Relaxed point defects in MgAsInTe (P-3m1)

Each is one defect in a periodic cell, named by the atoms that it adds and removes. Nearby atoms may have rearranged, and its site needn't be the most stable one. Unless it was free, the lattice is the bulk crystal's, which may come from another functional.

One In vacancy (As14In13Mg14Te14), relaxed in r2SCAN+rVV10:
55
Lattice="0 0 14.1839 -8.3619 -7.2416 14.1839 2.0905 -10.8624 -14.1839" pbc="T T T"
Te 0.03 -12.04 -5.575
In -0.046 -12 -2.842
In 0.084 -4.822 -2.842
As -2.095 -13.347 -1.685
As -0.059 -2.374 -1.685
As -0.253 -9.781 -1.42
Mg -4.323 -14.589 -0.289
Mg 0.163 -7.312 -0.289
Mg -2.214 -10.951 -0.081
As -4.123 -12.071 1.606
As 0.026 -12.115 1.576
As -2.118 -8.397 1.606
As -0.053 -4.827 1.576
In -0.019 -9.678 2.689
In -2.062 -13.273 2.822
In -4.181 -9.655 2.784
In -2.108 -6.012 2.822
In -0.011 -2.44 2.822
Te -6.271 -13.232 5.436
Te -0.039 -9.677 5.436
Te -4.181 -9.655 5.528
Te -2.164 -13.356 5.559
Te -1.985 -6.058 5.559
Te -0.033 -2.311 5.559
Mg -2.094 -10.909 7.048
Mg -6.31 -10.836 7.048
Mg -4.138 -7.221 7.048
Mg -6.268 -17.874 7.123
Mg -4.382 -14.596 7.123
Mg 0.198 -7.359 7.123
Mg -2.09 -3.621 7.072
Te -4.219 -12.098 8.603
Te -2.047 -8.467 8.603
Te -6.277 -8.401 8.603
Te 0.011 -4.869 8.609
Te -4.222 -4.817 8.609
Te -6.271 -15.69 8.946
In -4.204 -12.11 11.342
In -6.295 -8.409 11.342
In -2.044 -8.448 11.342
In -4.218 -4.903 11.342
As -4.181 -9.655 12.446
As -2.027 -6.004 12.499
As -6.254 -12.995 12.763
As -6.036 -6.191 12.763
Mg -6.292 -17.928 13.895
Mg -6.286 -10.711 14.102
Mg -4.043 -7.304 14.102
Mg -2.09 -3.621 14.099
As -6.271 -15.69 15.739
As -6.302 -8.498 15.79
As -4.154 -4.782 15.76
In -6.281 -13.249 16.872
In -6.242 -6.04 16.872
Te -6.233 -6.058 19.62
